Relaxed structures: In0.6875Ga0.3125As0.8125P0.1875/In0.3125Al0.6875As0.875P0.125 on InP(001)

Each layer is strained to the substrate's lattice, and an alloy is one quasirandom cell.

A superlattice of the two layers (Al15As41Ga6In27P7), relaxed in r2SCAN:
96
Lattice="8.3226 0 0 0 8.3226 0 0 0 34.7561" pbc="T T T"
Ga 8.295 4.176 0.687
In 8.26 8.304 0.683
In 4.233 0.035 0.758
In 4.175 4.126 0.851
As 2.061 0.041 2.182
P 6.271 0.003 2.25
As 1.924 4.125 2.195
As 6.391 4.159 2.237
In 2.029 6.266 3.699
In 6.289 6.29 3.749
In 6.311 2.032 3.762
In 2.002 2.059 3.811
As 4.14 6.248 5.21
As 4.171 2.07 5.256
As 0.02 6.362 5.351
As 8.3 1.956 5.453
In 0.017 4.199 6.802
In 4.138 4.178 6.77
In 4.177 8.299 6.821
Ga 8.294 8.273 6.876
P 6.335 8.212 8.226
As 6.229 4.273 8.293
As 1.981 8.317 8.309
As 2.087 4.171 8.38
In 6.286 2.03 9.628
Ga 2.037 2.069 9.681
Ga 2.096 6.264 9.703
Ga 6.235 6.299 9.653
P 4.179 6.304 10.911
As 4.075 2.031 11.009
As 8.314 6.188 11.054
As 0.084 2.156 11.158
In 4.152 4.236 12.386
Ga 0.013 4.204 12.517
In 4.176 8.255 12.543
In 8.311 8.3 12.614
As 2.032 4.22 13.925
As 6.296 4.177 13.885
P 6.219 8.314 14.045
As 2.107 8.285 14.115
In 2.116 2.144 15.516
In 6.207 2.09 15.469
In 6.226 6.238 15.495
In 2.099 6.191 15.64
As 8.308 2.185 17.001
As 4.177 2.099 17.134
As 8.273 6.149 17.093
As 4.215 6.229 17.183
Al 4.189 0.016 18.488
In 8.296 0.036 18.474
Al 4.194 4.149 18.513
Al 8.291 4.134 18.453
As 2.053 4.166 19.762
As 6.272 4.059 19.869
As 2.173 8.317 19.866
As 6.15 0.1 19.971
In 2.062 2.108 21.369
Al 6.253 2.111 21.372
In 2.021 6.213 21.392
In 6.291 6.21 21.379
As 4.26 2.188 22.786
As 8.219 2.071 22.867
As 4.162 6.144 22.86
P 8.31 6.249 22.942
Al 4.179 4.15 24.224
Al 8.302 4.194 24.19
Al 8.265 8.287 24.229
In 4.211 0.02 24.252
As 2.085 4.153 25.535
As 6.239 4.166 25.565
As 1.974 8.32 25.635
P 6.35 8.313 25.658
Al 2.078 2.099 26.918
Al 6.254 2.056 26.888
Al 2.085 6.214 26.932
Al 6.248 6.26 26.901
As 8.318 2.181 28.208
As 8.309 6.137 28.231
As 4.173 2.057 28.26
As 4.185 6.257 28.285
Al 4.185 4.149 29.612
Al 8.303 4.145 29.647
Al 4.181 0.003 29.68
In 8.307 0.01 29.655
As 2.087 4.165 30.918
As 6.238 4.069 31
As 6.16 0.079 31.148
As 2.169 8.301 31.066
In 2.086 2.119 32.535
Al 6.238 2.126 32.508
In 2.044 6.185 32.579
In 6.268 6.183 32.56
As 4.276 2.12 33.955
As 8.213 2.18 33.976
P 8.309 6.131 34.081
As 4.164 6.207 34.075
